Relaxed point defects in La3Bi5O12 (I-43m)

Each is one defect in a periodic cell, named by the atoms that it adds and removes. Nearby atoms may have rearranged, and its site needn't be the most stable one. Unless it was free, the lattice is the bulk crystal's, which may come from another functional.

One interstitial Bi atom (Bi21La12O48, charge +2, atomic moments summing to 0.8 μB), loosely relaxed in r2SCAN:
81
Lattice="0 0 -11.3563 0 11.3563 0 11.3563 0 0" pbc="T T T"
Bi 11.352 3.132 -11.354
Bi 11.339 8.167 -11.342
O 6.986 0.995 -10.295
O 4.394 10.168 -10.184
O 10.132 4.316 -10.135
O 4.464 4.481 -10.065
O 6.873 6.885 -10.078
O 1.213 6.966 -10.146
O 7.801 9.585 -9.886
O 1.522 3.826 -9.784
O 9.824 7.212 -9.826
O 3.797 1.53 -9.748
O 7.182 4.212 -9.579
O 4.153 7.227 -9.55
Bi 5.631 5.72 -8.838
Bi 8.757 11.179 -8.757
Bi 8.573 2.987 -8.58
Bi 2.781 8.573 -8.577
La 5.474 0.06 -8.487
La 0.054 5.636 -8.523
Bi 8.463 8.003 -8.465
Bi 2.988 3.031 -8.446
Bi 0.456 0.156 -8.208
O 9.882 9.585 -7.794
O 1.663 1.658 -7.354
O 4.204 9.573 -7.271
O 7.176 2.045 -7.183
O 9.565 4.212 -7.186
O 1.868 7.193 -7.209
O 10.294 0.995 -6.989
O 10.073 6.882 -6.876
O 1.298 10.165 -6.885
O 6.915 10.181 -6.919
O 4.473 1.34 -6.821
O 1.293 4.478 -6.828
Bi 5.662 2.617 -5.665
La 0.011 2.843 -5.651
La 0.01 8.532 -5.695
Bi 5.747 8.876 -5.748
La 2.871 0.039 -5.559
Bi 2.527 5.682 -5.636
Bi 8.834 5.718 -5.631
La 8.484 0.06 -5.478
O 6.821 1.344 -4.476
O 10.065 4.481 -4.466
O 1.266 6.899 -4.486
O 4.51 10.042 -4.509
O 1.159 1.214 -4.357
O 10.183 10.172 -4.4
O 9.547 7.225 -4.154
O 7.271 9.575 -4.204
O 4.097 1.837 -4.095
O 1.794 4.161 -4.106
O 9.747 1.532 -3.808
O 1.549 9.85 -3.822
Bi 0.017 11.332 -3.131
Bi 8.444 3.032 -2.991
La 5.561 0.039 -2.874
Bi 2.893 8.44 -2.894
La 0.009 5.693 -2.837
Bi 8.576 8.573 -2.782
Bi 2.733 2.788 -2.733
Bi 5.634 5.682 -2.531
O 7.207 7.194 -1.874
O 4.106 4.161 -1.791
O 7.354 1.657 -1.667
O 3.826 9.848 -1.551
O 9.783 3.824 -1.522
O 1.509 7.543 -1.509
O 6.828 4.477 -1.301
O 4.483 6.899 -1.272
O 6.89 10.165 -1.3
O 4.357 1.213 -1.16
O 10.144 6.964 -1.214
O 1.146 4.437 -1.146
Bi 8.208 0.159 -0.456
La 8.518 5.637 -0.057
La 5.647 2.847 -0.016
La 2.836 5.694 -0.01
La 5.694 8.53 -0.022
Bi 3.129 11.329 -0.022

O in place of one La atom (Bi20La11O49, charge +1), loosely relaxed in r2SCAN:
80
Lattice="0 0 -11.3563 0 11.3563 0 11.3563 0 0" pbc="T T T"
Bi 2.974 0.042 -11.354
Bi 0.36 7.944 -11.311
La 5.586 8.519 -11.347
O 2.975 5.958 -10.861
O 6.78 1.176 -10.271
O 10.011 4.262 -10.223
O 4.328 10.273 -10.224
O 1.738 6.495 -10.113
O 6.859 6.809 -10.109
O 3.727 5.063 -10.031
O 3.767 1.616 -9.934
O 7.602 9.796 -9.884
O 10.066 7.389 -9.734
O 1.053 3.319 -9.635
O 6.805 4.018 -9.552
O 4.583 7.727 -9.104
Bi 5.552 5.845 -8.807
Bi 8.404 2.827 -8.639
La 11.253 5.457 -8.555
La 5.628 0.018 -8.525
Bi 2.754 2.87 -8.472
Bi 8.574 8.443 -8.502
Bi 2.801 8.71 -8.497
Bi 0.005 0.048 -8.15
O 9.849 9.846 -7.513
O 1.569 1.508 -7.301
O 9.395 4.183 -7.274
O 7.178 1.775 -7.214
O 1.907 7.279 -7.173
O 4.058 9.742 -7.123
O 1.204 10.17 -6.956
O 10.182 1.214 -6.879
O 4.453 1.343 -6.903
O 1.264 4.475 -6.862
O 6.88 10.066 -6.928
O 10.161 6.826 -6.848
Bi 2.581 5.708 -5.781
Bi 5.706 2.527 -5.726
La 0.065 8.497 -5.657
Bi 5.679 8.865 -5.721
La 8.52 11.327 -5.676
La 2.84 0.027 -5.626
La 0.038 2.803 -5.581
Bi 8.904 5.724 -5.612
O 6.842 1.26 -4.494
O 10.182 4.497 -4.492
O 1.358 6.8 -4.5
O 4.573 10.132 -4.478
O 10.208 10.188 -4.406
O 4.102 1.778 -4.182
O 1.911 4.13 -4.179
O 7.283 9.451 -4.201
O 9.684 7.216 -4.08
O 1.37 1.399 -3.937
O 1.563 9.925 -3.923
O 9.848 1.499 -3.786
Bi 0.043 11.28 -3.057
Bi 8.446 2.886 -2.928
Bi 3.001 8.472 -2.916
La 5.607 0.056 -2.822
Bi 2.837 2.814 -2.843
La 0.206 5.574 -2.795
Bi 8.663 8.607 -2.809
Bi 5.781 5.777 -2.633
O 4.359 4.009 -2.119
O 7.409 7.156 -1.867
O 1.467 7.597 -1.753
O 7.331 1.625 -1.563
O 4.581 7.125 -1.624
O 1.28 3.513 -1.529
O 9.8 3.841 -1.545
O 3.766 9.935 -1.529
O 3.902 1.394 -1.41
O 6.765 4.578 -1.207
O 6.85 10.185 -1.208
O 10.427 6.753 -1.043
La 5.538 2.912 -0.103
La 8.531 5.688 -0.068
Bi 8.102 0.014 -0.033
Bi 11.161 2.85 -0.026

O in place of one La atom (Bi20La11O49, charge -1), loosely relaxed in r2SCAN:
80
Lattice="0 0 -11.3563 0 11.3563 0 11.3563 0 0" pbc="T T T"
Bi 0.045 3.076 -11.291
Bi 11.282 8.263 -11.344
La 5.543 8.458 -11.265
Bi 8.145 11.296 -11.317
La 5.514 2.949 -11.151
O 6.878 1.185 -10.206
O 10.16 4.347 -10.227
O 6.825 6.768 -10.199
O 4.314 10.189 -10.172
O 1.184 7.223 -10.077
O 3.815 1.543 -9.767
O 9.707 7.436 -9.849
O 7.419 9.779 -9.769
O 1.295 3.596 -9.62
O 4.474 4.385 -9.616
O 7.283 4.127 -9.535
O 4.472 7.431 -9.153
La 0.105 5.706 -8.66
Bi 5.766 5.715 -8.708
Bi 8.607 2.742 -8.606
Bi 2.783 8.559 -8.598
La 5.638 11.33 -8.514
Bi 2.889 2.927 -8.394
Bi 8.424 8.41 -8.449
Bi 0.019 0.01 -8.204
O 9.806 9.793 -7.565
O 1.529 1.464 -7.394
O 7.221 1.817 -7.232
O 9.515 4.084 -7.204
O 1.879 7.184 -7.199
O 4.09 9.657 -7.143
O 10.146 1.153 -6.956
O 1.178 10.108 -7.013
O 1.245 4.513 -6.878
O 10.151 6.811 -6.924
O 6.852 10.083 -6.86
O 4.513 1.299 -6.85
Bi 5.73 2.534 -5.707
La 11.339 2.839 -5.731
Bi 2.534 5.65 -5.709
Bi 8.894 5.667 -5.715
La 0.037 8.479 -5.727
Bi 5.615 8.878 -5.683
La 2.836 11.32 -5.737
La 8.504 11.331 -5.694
O 6.888 1.309 -4.472
O 10.122 4.513 -4.488
O 1.321 6.836 -4.503
O 1.227 1.238 -4.354
O 10.154 10.124 -4.439
O 4.534 10.158 -4.442
O 1.793 4.076 -4.165
O 9.633 7.23 -4.171
O 7.24 9.504 -4.16
O 4.159 1.885 -4.121
O 1.559 9.884 -4.03
O 9.872 1.501 -3.907
Bi 0.037 11.257 -3.205
Bi 2.577 2.555 -2.928
Bi 8.562 2.846 -2.906
Bi 2.878 8.492 -2.87
La 5.697 0.03 -2.776
La 0.029 5.781 -2.826
Bi 8.618 8.562 -2.827
Bi 5.675 5.773 -2.544
O 7.336 7.045 -2.016
O 1.193 7.892 -1.766
O 3.758 4.194 -1.734
O 7.67 1.427 -1.584
O 10.037 3.822 -1.608
O 3.755 9.946 -1.556
O 4.512 7.114 -1.521
O 1.392 4.397 -1.16
O 6.642 4.475 -1.219
O 4.421 1.26 -1.14
O 10.158 6.888 -1.14
O 6.891 10.096 -1.137
O 2.8 4.514 -0.645
Bi 3.122 0.068 -0.004
La 8.488 5.631 -0.023

O in place of one La atom (Bi20La11O49, charge -3), loosely relaxed in r2SCAN:
80
Lattice="0 0 -11.3563 0 11.3563 0 11.3563 0 0" pbc="T T T"
La 5.554 2.951 -11.355
Bi 3.167 11.254 -11.321
O 2.619 7.501 -10.557
O 10.212 4.444 -10.286
O 1.245 7.013 -10.292
O 6.882 1.193 -10.246
O 4.448 10.032 -10.173
O 6.609 6.785 -10.146
O 3.811 1.432 -9.786
O 4.501 4.367 -9.752
O 9.849 7.445 -9.839
O 7.594 9.824 -9.848
O 1.255 3.477 -9.661
O 7.366 4.077 -9.667
Bi 8.642 2.708 -8.647
Bi 5.82 5.534 -8.648
La 0.038 5.593 -8.591
Bi 2.901 2.891 -8.473
Bi 8.479 8.447 -8.475
Bi 2.898 8.482 -8.466
La 5.672 11.349 -8.542
Bi 0.089 0.006 -8.158
O 4.462 7.157 -8.021
O 9.856 9.778 -7.537
O 1.574 1.464 -7.371
O 7.247 1.865 -7.253
O 9.571 4.098 -7.283
O 1.639 7.165 -7.224
O 4.184 9.82 -7.122
O 10.184 1.15 -6.939
O 4.524 1.336 -6.928
O 1.273 4.455 -6.9
O 10.081 6.804 -6.925
O 6.94 10.046 -6.937
O 1.192 10.12 -6.914
Bi 2.517 5.698 -5.76
Bi 5.626 8.861 -5.773
La 2.864 0.019 -5.667
Bi 5.659 2.515 -5.659
La 0.03 2.822 -5.679
Bi 8.876 5.64 -5.691
La 11.347 8.467 -5.708
La 8.521 11.328 -5.689
O 6.863 1.231 -4.539
O 10.165 4.517 -4.499
O 1.282 6.833 -4.501
O 1.175 1.236 -4.36
O 4.495 10.042 -4.43
O 10.17 10.154 -4.434
O 4.134 1.736 -4.201
O 1.885 4.129 -4.195
O 9.491 7.228 -4.202
O 7.239 9.542 -4.177
O 1.568 9.896 -3.971
O 9.8 1.519 -3.833
Bi 0.035 11.303 -3.186
La 5.642 0.008 -2.851
Bi 8.427 2.909 -2.933
Bi 2.877 8.431 -2.947
Bi 2.762 2.79 -2.773
La 0.112 5.651 -2.754
Bi 8.581 8.59 -2.807
Bi 5.697 5.619 -2.675
O 4.399 3.944 -2.118
O 7.235 7.213 -1.864
O 1.176 7.839 -1.824
O 4.45 6.926 -1.679
O 7.461 1.533 -1.603
O 9.743 3.866 -1.563
O 3.829 9.806 -1.566
O 1.211 4.16 -1.314
O 6.837 4.528 -1.273
O 10.134 6.932 -1.192
O 6.881 10.123 -1.194
O 4.387 1.14 -1.125
La 5.548 8.368 -0.211
Bi 11.339 3.067 -0.054
Bi 11.3 8.274 -0.097
La 8.476 5.665 -0.015
Bi 8.135 11.354 -0.05

O in place of one La atom (Bi20La11O49, charge -5), loosely relaxed in r2SCAN:
80
Lattice="0 0 -11.3563 0 11.3563 0 11.3563 0 0" pbc="T T T"
Bi 11.171 2.909 -11.301
La 8.513 5.645 -11.305
La 5.682 8.409 -11.332
Bi 8.191 11.301 -11.287
La 5.69 2.832 -11.198
Bi 11.225 8.358 -11.132
O 10.207 4.422 -10.2
O 6.944 1.119 -10.085
O 4.449 10.131 -10.138
O 6.819 6.724 -10.032
O 1.154 7.216 -9.976
O 4.439 4.357 -9.925
O 7.511 9.713 -9.784
O 3.872 1.452 -9.739
O 1.245 3.389 -9.687
O 9.656 7.295 -9.718
O 7.259 4.03 -9.515
O 4.349 7.308 -9.236
Bi 5.607 5.595 -8.754
La 0.086 5.621 -8.592
Bi 2.758 8.539 -8.592
Bi 8.602 2.655 -8.536
Bi 2.881 2.858 -8.455
Bi 8.396 8.352 -8.373
La 5.622 11.339 -8.419
Bi 0.054 0.024 -8.183
O 9.831 9.743 -7.587
O 1.56 1.452 -7.389
O 7.273 1.744 -7.18
O 9.56 4.048 -7.197
O 1.826 7.236 -7.176
O 4.143 9.554 -7.122
O 1.206 10.104 -7.024
O 10.183 1.117 -6.893
O 4.449 1.278 -6.86
O 1.301 4.464 -6.87
O 10.068 6.783 -6.88
O 6.864 10.074 -6.762
Bi 8.844 5.587 -5.682
La 11.349 8.5 -5.746
Bi 5.641 8.783 -5.652
La 8.483 0.038 -5.613
La 0.061 2.793 -5.615
Bi 2.421 5.688 -5.551
La 2.858 11.292 -5.593
Bi 5.45 2.493 -5.4
O 0.868 6.693 -4.617
O 1.085 1.053 -4.476
O 6.897 1.276 -4.384
O 10.022 4.383 -4.444
O 4.485 9.936 -4.388
O 10.11 10.095 -4.414
O 1.76 3.983 -4.189
O 4.14 1.511 -4.092
O 9.37 7.116 -4.053
O 7.205 9.443 -4.038
O 1.508 9.723 -4.047
O 4.668 4.66 -3.835
O 9.769 1.467 -3.749
Bi 0.105 11.153 -3.174
Bi 8.38 2.831 -2.902
Bi 6.138 5.964 -2.817
La 5.605 11.319 -2.775
La 11.329 5.513 -2.715
Bi 8.693 8.646 -2.727
Bi 2.853 8.297 -2.64
Bi 3.051 4.018 -2.492
O 2.297 5.985 -2.36
O 4.778 7.121 -1.749
O 7.548 7.307 -1.491
O 4.037 9.839 -1.492
O 7.517 1.532 -1.417
O 1.02 3.753 -1.364
O 9.611 3.853 -1.448
O 6.537 4.552 -1.295
O 1.411 8.868 -1.204
O 4.483 1.216 -1.073
O 10.433 6.906 -1.052
O 6.983 10.131 -1.134
Bi 3.212 11.283 -0.024

O in place of one La atom (Bi20La11O49, charge +2, atomic moments summing to 0.9 μB), loosely relaxed in r2SCAN:
80
Lattice="0 0 -11.3563 0 11.3563 0 11.3563 0 0" pbc="T T T"
Bi 3 0.005 -11.324
O 2.803 5.725 -10.868
O 6.804 1.205 -10.26
O 10.066 4.362 -10.272
O 1.797 6.407 -10.208
O 4.37 10.242 -10.198
O 3.589 5.012 -10.031
O 7.034 6.875 -10.016
O 3.771 1.593 -9.917
O 7.669 9.847 -9.889
O 10.222 7.449 -9.759
O 1.057 3.317 -9.618
O 6.721 4.049 -9.515
O 4.51 7.555 -9.263
Bi 5.757 5.907 -8.728
Bi 8.391 2.836 -8.621
La 5.664 0.004 -8.523
La 11.261 5.473 -8.52
Bi 8.635 8.501 -8.513
Bi 2.825 8.66 -8.497
Bi 2.747 2.837 -8.445
Bi 0.034 0.055 -8.154
O 9.893 9.882 -7.49
O 1.583 1.488 -7.263
O 9.365 4.224 -7.308
O 7.187 1.791 -7.214
O 1.886 7.224 -7.219
O 4.113 9.648 -7.15
O 6.929 10.012 -6.951
O 1.25 10.143 -6.985
O 4.473 1.284 -6.884
O 10.177 1.255 -6.93
O 1.266 4.445 -6.852
O 10.14 6.851 -6.866
Bi 2.555 5.695 -5.765
Bi 5.685 2.52 -5.718
La 0.065 8.499 -5.66
Bi 5.738 8.844 -5.689
La 8.535 11.347 -5.691
La 0.038 2.796 -5.568
Bi 8.885 5.744 -5.624
La 2.861 11.332 -5.616
O 6.845 1.267 -4.504
O 10.175 4.52 -4.518
O 1.327 6.794 -4.497
O 4.566 10.081 -4.476
O 10.239 10.224 -4.441
O 4.101 1.77 -4.176
O 1.876 4.119 -4.155
O 7.279 9.508 -4.197
O 9.629 7.25 -4.122
O 1.374 1.373 -3.919
O 1.56 9.89 -3.86
O 9.846 1.515 -3.783
Bi 0.035 11.273 -3.039
Bi 8.447 2.901 -2.944
Bi 2.987 8.443 -2.861
La 5.616 0.046 -2.841
Bi 2.821 2.79 -2.827
La 0.177 5.575 -2.799
Bi 8.641 8.614 -2.801
Bi 5.704 5.767 -2.587
O 4.334 3.99 -2.082
O 7.334 7.211 -1.86
O 1.479 7.51 -1.674
O 7.32 1.657 -1.573
O 9.807 3.892 -1.576
O 1.281 3.533 -1.494
O 4.531 7.07 -1.505
O 3.797 9.9 -1.499
O 3.885 1.366 -1.406
O 6.742 4.611 -1.17
O 10.256 6.975 -1.194
O 6.863 10.224 -1.202
Bi 8.125 0.065 -0.052
La 5.526 2.902 -0.103
La 8.542 5.704 -0.135
Bi 0.188 8.132 -0.084
Bi 11.162 2.886 -0.012
La 5.631 8.521 -0.014

O in place of one La atom (Bi20La11O49, charge -2, atomic moments summing to 0.9 μB), loosely relaxed in r2SCAN:
80
Lattice="0 0 -11.3563 0 11.3563 0 11.3563 0 0" pbc="T T T"
Bi 3.158 11.247 -11.308
O 2.451 7.64 -10.486
O 1.224 6.932 -10.42
O 10.229 4.473 -10.303
O 6.884 1.197 -10.243
O 6.602 6.796 -10.122
O 4.4 9.984 -10.133
O 7.605 9.844 -9.852
O 3.825 1.416 -9.781
O 9.856 7.454 -9.844
O 1.25 3.457 -9.654
O 7.383 4.068 -9.687
O 4.511 4.354 -9.713
Bi 8.65 2.696 -8.65
Bi 5.873 5.495 -8.632
La 0.014 5.564 -8.568
La 5.689 11.345 -8.558
Bi 2.9 2.875 -8.477
Bi 8.489 8.464 -8.481
Bi 2.992 8.459 -8.331
Bi 0.101 0.007 -8.198
O 4.481 7.069 -7.9
O 9.882 9.786 -7.538
O 1.574 1.434 -7.357
O 7.252 1.858 -7.265
O 9.577 4.1 -7.296
O 1.643 7.167 -7.247
O 4.177 9.766 -7.09
O 1.305 10.021 -7.101
O 10.201 1.139 -6.949
O 4.542 1.283 -6.918
O 1.28 4.449 -6.896
O 10.084 6.806 -6.924
O 6.925 10.042 -6.927
La 2.856 0.019 -5.665
Bi 5.646 2.514 -5.668
La 0.022 2.815 -5.679
Bi 8.869 5.646 -5.69
Bi 2.521 5.666 -5.732
La 11.354 8.482 -5.735
Bi 5.699 8.844 -5.689
La 8.521 11.352 -5.696
O 6.864 1.253 -4.536
O 10.163 4.519 -4.506
O 1.274 6.838 -4.523
O 10.182 10.166 -4.472
O 1.176 1.23 -4.369
O 4.509 10.05 -4.435
O 4.121 1.737 -4.206
O 1.872 4.13 -4.185
O 9.487 7.24 -4.218
O 7.25 9.569 -4.172
O 1.566 9.889 -4.02
O 9.801 1.52 -3.827
Bi 0.031 11.299 -3.198
Bi 8.426 2.92 -2.941
Bi 2.871 8.446 -2.944
La 5.64 0.038 -2.842
Bi 2.75 2.784 -2.761
La 0.099 5.656 -2.771
Bi 8.592 8.588 -2.809
Bi 5.65 5.631 -2.655
O 4.381 3.94 -2.103
O 7.22 7.239 -1.876
O 1.16 7.881 -1.823
O 7.455 1.557 -1.599
O 9.735 3.885 -1.567
O 4.425 6.935 -1.611
O 3.83 9.812 -1.56
O 1.21 4.178 -1.324
O 6.817 4.549 -1.273
O 10.095 6.96 -1.227
O 6.898 10.151 -1.202
O 4.377 1.138 -1.114
La 5.598 8.399 -0.217
Bi 8.148 0.028 -0.062
Bi 11.336 3.08 -0.07
Bi 11.232 8.294 -0.124
La 5.55 2.95 0.001
La 8.466 5.661 -0.023

O in place of one La atom (Bi20La11O49, charge -4, atomic moments summing to 0.9 μB), loosely relaxed in r2SCAN:
80
Lattice="0 0 -11.3563 0 11.3563 0 11.3563 0 0" pbc="T T T"
Bi 11.192 2.957 -11.326
La 8.496 5.645 -11.306
La 5.684 8.415 -11.337
Bi 8.198 11.298 -11.291
La 5.7 2.826 -11.217
Bi 11.189 8.368 -11.099
O 10.191 4.412 -10.201
O 4.434 10.126 -10.164
O 6.959 1.119 -10.081
O 6.797 6.715 -10.057
O 1.131 7.213 -9.979
O 4.427 4.34 -9.949
O 3.882 1.452 -9.755
O 7.497 9.707 -9.777
O 1.238 3.367 -9.672
O 9.636 7.289 -9.717
O 7.252 4.028 -9.518
O 4.326 7.299 -9.291
Bi 5.58 5.591 -8.777
La 0.088 5.599 -8.584
Bi 2.746 8.517 -8.606
Bi 8.589 2.654 -8.539
Bi 2.887 2.847 -8.455
La 5.642 11.294 -8.453
Bi 8.384 8.346 -8.361
Bi 0.07 0.012 -8.152
O 9.806 9.736 -7.55
O 1.59 1.422 -7.379
O 7.261 1.747 -7.16
O 9.557 4.045 -7.207
O 1.809 7.192 -7.212
O 4.15 9.512 -7.114
O 1.198 10.08 -6.98
O 10.197 1.116 -6.871
O 4.481 1.239 -6.894
O 1.293 4.405 -6.855
O 10.071 6.769 -6.882
O 6.853 10.06 -6.761
Bi 8.832 5.556 -5.716
La -0.001 8.452 -5.741
Bi 5.657 8.727 -5.654
La 0.088 2.763 -5.59
Bi 2.452 5.655 -5.594
La 2.907 11.239 -5.602
La 8.518 11.322 -5.631
Bi 5.538 2.413 -5.476
O 0.937 6.685 -4.613
O 1.121 0.978 -4.488
O 10.001 4.352 -4.467
O 6.961 1.22 -4.4
O 10.17 10.073 -4.384
O 4.444 9.774 -4.328
O 4.224 1.411 -4.156
O 1.743 4.062 -4.093
O 9.4 7.101 -4.057
O 7.232 9.428 -4.068
O 1.578 9.654 -3.971
O 4.513 4.899 -3.846
O 9.836 1.451 -3.692
Bi 0.098 11.18 -3.136
Bi 8.396 2.809 -2.909
Bi 6.153 5.991 -2.882
La 11.242 5.563 -2.763
La 5.622 11.287 -2.801
Bi 8.703 8.627 -2.725
Bi 2.814 8.365 -2.554
Bi 3.035 4.216 -2.41
O 2.21 6.197 -2.18
O 4.788 7.252 -1.892
O 9.603 3.882 -1.473
O 7.525 7.293 -1.511
O 4.012 9.849 -1.496
O 7.532 1.528 -1.413
O 1.02 3.941 -1.32
O 6.469 4.569 -1.346
O 4.498 1.204 -1.097
O 10.389 6.966 -1.077
O 1.389 8.992 -1.139
O 6.977 10.13 -1.127
Bi 3.201 11.33 -0.009

O in place of one Bi atom (Bi19La12O49, charge +1, atomic moments summing to 1.7 μB), loosely relaxed in r2SCAN:
80
Lattice="0 0 -11.3563 0 11.3563 0 11.3563 0 0" pbc="T T T"
La 8.504 5.653 -11.35
La 5.617 2.799 -11.264
Bi 0.041 3.169 -11.331
La 2.842 5.679 -11.301
Bi 11.312 8.244 -11.345
La 5.65 8.5 -11.231
O 6.931 1.134 -10.183
O 10.202 4.425 -10.168
O 4.523 4.503 -10.082
O 1.253 7.116 -10.129
O 6.865 6.854 -10.035
O 1.587 3.884 -9.811
O 9.824 7.517 -9.821
O 4.199 9.797 -9.844
O 7.475 9.786 -9.845
O 4.093 1.675 -9.692
O 7.214 4.085 -9.591
O 4.121 7.051 -9.376
Bi 5.738 5.601 -8.795
La 5.535 0.012 -8.574
Bi 8.593 2.755 -8.599
Bi 2.906 8.576 -8.561
La 11.352 5.729 -8.537
Bi 2.989 2.932 -8.442
Bi 8.45 8.476 -8.449
Bi 0.073 0.068 -8.26
O 9.841 9.856 -7.555
O 1.575 1.561 -7.511
O 7.201 1.858 -7.244
O 9.492 4.164 -7.236
O 1.789 7.247 -7.202
O 1.251 10.156 -7.075
O 10.197 1.22 -7.006
O 4.083 9.468 -7.04
O 10.084 6.885 -6.864
O 6.828 10.087 -6.887
O 4.5 1.228 -6.782
O 1.182 4.586 -6.811
La 8.522 0.015 -5.785
La 11.335 8.573 -5.755
Bi 5.69 2.535 -5.69
La 11.344 2.85 -5.699
Bi 2.551 5.68 -5.727
Bi 8.839 5.684 -5.689
Bi 5.709 8.837 -5.641
La 2.842 11.33 -5.648
O 6.935 1.319 -4.533
O 10.093 4.513 -4.497
O 10.179 10.222 -4.489
O 1.196 1.213 -4.398
O 1.451 6.983 -4.417
O 4.511 10.061 -4.421
O 1.867 4.208 -4.153
O 4.211 1.857 -4.051
O 9.559 7.241 -4.143
O 7.255 9.584 -4.127
O 9.82 1.572 -3.856
O 1.494 9.814 -3.905
Bi 11.296 0.049 -3.184
Bi 2.699 8.312 -3.069
La 5.833 11.352 -2.957
Bi 8.436 2.92 -2.885
Bi 2.736 2.807 -2.798
La 11.321 5.679 -2.819
Bi 8.594 8.559 -2.759
Bi 5.649 5.658 -2.454
O 7.223 7.19 -1.846
O 4.132 4.072 -1.742
O 7.474 1.502 -1.57
O 1.461 7.513 -1.569
O 9.829 3.841 -1.528
O 3.863 10.026 -1.482
O 4.062 0.892 -1.217
O 1.182 4.442 -1.181
O 6.843 4.467 -1.229
O 4.479 6.892 -1.217
O 10.15 6.952 -1.176
O 6.824 10.17 -1.143
O 3.479 11.129 -0.733
Bi 8.162 11.313 -0.011

O in place of one Bi atom (Bi19La12O49, charge +3, atomic moments summing to 1.7 μB), loosely relaxed in r2SCAN:
80
Lattice="0 0 -11.3563 0 11.3563 0 11.3563 0 0" pbc="T T T"
La 5.514 2.808 -11.345
La 8.516 5.595 -11.33
La 2.84 5.678 -11.339
Bi 11.307 8.146 -11.295
La 5.843 8.413 -11.325
O 4.102 10.129 -10.375
O 6.792 1.13 -10.251
O 10.187 4.313 -10.149
O 1.188 6.892 -10.139
O 6.895 6.793 -10
O 3.919 1.606 -9.766
O 1.517 3.799 -9.836
O 9.824 7.446 -9.757
O 7.476 9.783 -9.823
O 4.254 4.37 -9.648
O 7.132 4.116 -9.486
O 4.21 7.233 -9.461
Bi 5.685 5.665 -8.696
Bi 8.552 2.781 -8.582
La 5.596 0.143 -8.506
Bi 2.84 2.826 -8.537
La 0.032 5.598 -8.517
Bi 2.746 8.51 -8.52
Bi 8.431 8.436 -8.441
Bi 11.301 11.277 -8.204
O 1.53 1.526 -7.54
O 9.81 9.785 -7.469
O 7.125 1.807 -7.251
O 4.113 9.677 -7.302
O 9.564 4.1 -7.219
O 4.292 1.789 -7.066
O 1.853 4.252 -7.1
O 1.878 7.111 -7.114
O 10.191 1.176 -6.947
O 1.178 10.183 -6.911
O 6.801 10.208 -6.879
O 10.214 6.793 -6.827
La 8.503 0.016 -5.67
La 2.835 0.095 -5.709
Bi 5.732 2.708 -5.728
La 0.032 2.808 -5.681
Bi 2.73 5.647 -5.659
Bi 8.895 5.676 -5.667
Bi 5.65 8.943 -5.692
La 11.351 8.527 -5.642
O 6.848 1.379 -4.517
O 10.19 4.5 -4.529
O 4.479 10.222 -4.511
O 1.543 6.949 -4.363
O 10.151 10.181 -4.385
O 1.253 1.241 -4.295
O 4.148 1.969 -4.337
O 1.814 4.19 -4.234
O 7.221 9.515 -4.176
O 9.576 7.205 -4.118
O 9.837 1.568 -3.882
O 1.48 9.81 -3.835
Bi 11.328 0.027 -3.125
Bi 2.707 8.31 -3.008
La 5.654 0.145 -2.854
Bi 8.441 2.902 -2.916
Bi 2.915 2.827 -2.817
La 0.011 5.634 -2.801
Bi 8.591 8.599 -2.797
Bi 5.707 5.751 -2.49
O 4.059 4.331 -1.854
O 7.249 7.23 -1.755
O 7.467 1.547 -1.567
O 4.207 1.557 -1.576
O 9.833 3.833 -1.538
O 1.516 7.429 -1.512
O 3.891 9.89 -1.266
O 1.263 4.234 -1.232
O 6.777 4.484 -1.214
O 4.511 6.901 -1.2
O 6.855 10.201 -1.199
O 10.183 6.865 -1.137
O 3.541 10.655 -0.153
Bi 11.325 3.056 -0.052
Bi 8.133 0.002 -0.025

O in place of one Bi atom (Bi19La12O49, charge -1), loosely relaxed in r2SCAN:
80
Lattice="0 0 -11.3563 0 11.3563 0 11.3563 0 0" pbc="T T T"
La 5.591 2.731 -11.34
Bi 0.05 3.14 -11.308
La 8.516 5.59 -11.346
Bi 11.309 8.186 -11.297
Bi 8.254 11.314 -11.342
O 4.2 9.997 -10.36
O 6.993 1.131 -10.18
O 10.184 4.364 -10.128
O 4.504 4.528 -10.123
O 1.188 6.963 -10.128
O 6.903 6.814 -10.04
O 1.586 3.829 -9.799
O 9.809 7.479 -9.769
O 7.5 9.756 -9.833
O 4.101 1.647 -9.68
O 7.224 4.108 -9.499
O 4.169 7.214 -9.46
Bi 5.681 5.636 -8.821
La 5.569 0.019 -8.604
Bi 8.592 2.745 -8.575
Bi 2.732 8.551 -8.578
La 0.003 5.664 -8.489
Bi 2.989 2.908 -8.428
Bi 8.438 8.445 -8.412
Bi 0.034 0.016 -8.181
O 1.591 1.524 -7.507
O 9.815 9.819 -7.511
O 4.125 9.573 -7.271
O 7.219 1.78 -7.241
O 9.488 4.134 -7.183
O 1.83 7.203 -7.138
O 4.535 1.228 -6.868
O 10.185 1.186 -6.94
O 6.834 10.102 -6.888
O 1.17 10.174 -6.907
O 1.205 4.517 -6.82
O 10.102 6.855 -6.828
La 8.484 0.003 -5.7
La 2.839 0.055 -5.672
Bi 5.685 2.53 -5.723
Bi 8.825 5.682 -5.663
La 0.006 8.523 -5.66
Bi 5.633 8.884 -5.689
La 11.349 2.849 -5.626
Bi 2.497 5.605 -5.589
O 6.822 1.291 -4.483
O 4.478 10.127 -4.458
O 1.142 1.155 -4.4
O 3.981 2.011 -4.375
O 10.018 4.477 -4.447
O 10.146 10.172 -4.409
O 1.427 6.985 -4.349
O 7.236 9.471 -4.175
O 1.675 4.189 -4.109
O 9.565 7.201 -4.123
O 9.787 1.545 -3.864
O 1.486 9.823 -3.788
Bi 11.3 0.021 -3.141
Bi 8.435 2.898 -2.875
Bi 2.782 8.401 -2.91
La 5.68 0.059 -2.759
La 11.353 5.639 -2.813
Bi 8.594 8.582 -2.78
Bi 2.865 2.721 -2.705
Bi 5.667 5.682 -2.518
O 3.984 4.368 -1.92
O 7.253 7.199 -1.801
O 4.509 1.595 -1.631
O 7.605 1.465 -1.518
O 9.818 3.819 -1.509
O 1.506 7.512 -1.488
O 3.962 9.844 -1.376
O 6.81 4.464 -1.264
O 4.519 6.926 -1.281
O 7 10.141 -1.185
O 1.145 4.46 -1.11
O 10.165 6.912 -1.134
O 3.536 10.591 -0.156
La 2.853 5.704 -0.003
La 5.797 8.436 0
